Relaxed structures: Pmmn RuB2(100) on Fm-3m Au(110)

3 cells of RuB2(100) on 5 of Au(110), with [001] along [001]; the film is strained by +4.3% and +1.8% in the plane and −1.5% along its normal. The learned potential PET-MAD placed the film on the substrate, for up to three pairs of terminations. DFT then relaxed up to 6 Å on each side of the interface, with the rest of the substrate held and the rest of the film rigid, and the same atoms of each slab alone.

The interface (40 Au, 48 B and 24 Ru atoms), relaxed in r2SCAN+rVV10:
112
Lattice="0 4.1116 0 -14.5368 0 0 0 0 35.84" pbc="T T F"
Au -13.077 2.052 7.101
Au -10.17 2.052 7.101
Au -7.262 2.052 7.101
Au -4.355 2.052 7.101
Au -1.448 2.052 7.101
Au -14.532 4.108 8.359
Au -11.625 4.108 8.359
Au -8.718 4.108 8.359
Au -5.81 4.108 8.359
Au -2.903 4.108 8.359
Au -13.079 2.054 9.943
Au -10.172 2.054 9.943
Au -7.264 2.054 9.943
Au -4.357 2.054 9.943
Au -1.45 2.054 9.943
Au -14.535 0.001 11.358
Au -11.628 0.001 11.358
Au -8.721 0.001 11.358
Au -5.813 0.001 11.358
Au -2.906 0.001 11.358
Au -10.174 2.037 12.81
Au -4.402 2.065 12.797
Au -1.409 2.065 12.797
Au -13.088 2.06 12.889
Au -7.261 2.059 12.889
Au -2.905 0.016 14.152
Au -11.621 4.086 14.245
Au -8.727 4.086 14.245
Au -14.496 0.017 14.374
Au -5.852 0.016 14.373
Au -4.362 2.11 15.642
Au -1.448 2.111 15.644
Au -10.174 2.018 15.751
Au -13.136 2.035 15.914
Au -7.211 2.034 15.913
Au -2.906 4.086 16.951
Au -11.609 4.07 17.058
Au -8.738 4.069 17.058
Au -5.511 0.814 17.721
Au -0.298 0.81 17.72
B -13.459 4.026 19.138
B -6.885 4.026 19.138
B -3.792 4.04 19.095
B -2.014 4.04 19.095
Ru -12.593 2.039 19.192
Ru -7.751 2.039 19.192
Ru -2.903 2.058 19.206
B -11.713 4.037 19.175
B -8.631 4.036 19.174
Ru -10.172 0.782 20.41
Ru -5.328 0.765 20.433
Ru -0.479 0.765 20.433
B -14.095 2.876 20.448
B -11.091 2.882 20.44
B -9.253 2.882 20.44
B -6.248 2.877 20.448
B -4.395 2.888 20.432
B -1.411 2.888 20.432
Ru -12.597 2.064 21.922
Ru -7.746 2.064 21.922
Ru -2.903 2.077 21.93
B -13.526 4.039 21.872
B -11.665 4.041 21.867
B -8.678 4.041 21.867
B -6.818 4.039 21.872
B -3.833 4.048 21.866
B -1.974 4.048 21.866
Ru -10.172 0.788 23.24
Ru -5.325 0.79 23.237
Ru -0.482 0.79 23.237
B -14.088 2.919 23.29
B -11.102 2.918 23.289
B -9.242 2.918 23.289
B -6.256 2.92 23.29
B -4.393 2.921 23.288
B -1.414 2.921 23.288
Ru -12.595 2.098 24.729
Ru -7.749 2.098 24.729
Ru -2.904 2.098 24.729
B -13.533 4.088 24.694
B -11.656 4.09 24.695
B -8.687 4.088 24.694
B -6.811 4.09 24.695
B -3.841 4.088 24.694
B -1.965 4.09 24.695
Ru -10.171 0.841 26.02
Ru -5.325 0.841 26.02
Ru -0.48 0.841 26.02
B -14.095 2.977 26.113
B -11.096 2.979 26.113
B -9.249 2.977 26.113
B -6.25 2.979 26.113
B -4.404 2.977 26.113
B -1.405 2.979 26.113
B -13.509 0.052 27.549
B -11.676 0.052 27.55
B -8.663 0.052 27.549
B -6.83 0.052 27.55
B -3.818 0.052 27.549
B -1.985 0.052 27.55
Ru -12.593 2.165 27.601
Ru -7.747 2.165 27.601
Ru -2.902 2.165 27.601
Ru -10.172 0.886 28.719
Ru -5.326 0.886 28.719
Ru -0.48 0.886 28.719
B -14.171 2.99 28.757
B -11.02 2.99 28.761
B -9.325 2.99 28.757
B -6.174 2.99 28.761
B -4.479 2.99 28.757
B -1.329 2.99 28.761

The strained slab of Pmmn RuB2(100) alone (48 B and 24 Ru atoms), relaxed in r2SCAN+rVV10:
72
Lattice="0 4.1116 0 -14.5368 0 0 0 0 23.04" pbc="T T F"
B -13.451 3.99 6.696
B -11.734 3.99 6.696
B -8.606 3.99 6.696
B -6.888 3.99 6.696
B -3.76 3.99 6.696
B -2.043 3.99 6.696
Ru -12.593 1.993 6.82
Ru -7.747 1.993 6.82
Ru -2.902 1.993 6.82
Ru -10.17 0.76 7.848
Ru -5.325 0.76 7.848
Ru -0.479 0.76 7.848
B -14.099 2.855 7.954
B -11.086 2.855 7.953
B -9.254 2.855 7.954
B -6.24 2.855 7.953
B -4.408 2.855 7.954
B -1.395 2.855 7.953
B -13.529 4.037 9.381
B -11.656 4.037 9.382
B -8.683 4.037 9.381
B -6.81 4.037 9.382
B -3.837 4.037 9.381
B -1.965 4.037 9.382
Ru -12.592 2.064 9.496
Ru -7.747 2.064 9.496
Ru -2.901 2.064 9.496
Ru -10.169 0.809 10.732
Ru -5.324 0.809 10.732
Ru -0.478 0.809 10.732
B -14.077 2.937 10.815
B -11.107 2.937 10.815
B -9.232 2.937 10.815
B -6.261 2.937 10.815
B -4.386 2.937 10.815
B -1.416 2.937 10.815
B -13.53 0.002 12.221
B -11.653 0.004 12.222
B -8.684 0.002 12.221
B -6.808 0.004 12.222
B -3.839 0.002 12.221
B -1.962 0.004 12.222
Ru -12.592 2.123 12.256
Ru -7.747 2.123 12.256
Ru -2.901 2.123 12.256
Ru -10.168 0.866 13.547
Ru -5.323 0.866 13.547
Ru -0.477 0.866 13.547
B -14.092 3.002 13.64
B -11.093 3.004 13.64
B -9.247 3.002 13.64
B -6.248 3.004 13.64
B -4.401 3.002 13.64
B -1.402 3.004 13.64
B -13.506 0.078 15.076
B -11.673 0.077 15.077
B -8.661 0.078 15.076
B -6.828 0.077 15.077
B -3.815 0.078 15.076
B -1.982 0.077 15.077
Ru -12.59 2.191 15.128
Ru -7.745 2.191 15.128
Ru -2.899 2.191 15.128
Ru -10.169 0.911 16.246
Ru -5.323 0.911 16.246
Ru -0.478 0.911 16.246
B -14.168 3.015 16.284
B -11.017 3.015 16.288
B -9.322 3.015 16.284
B -6.171 3.015 16.288
B -4.477 3.015 16.284
B -1.326 3.015 16.288
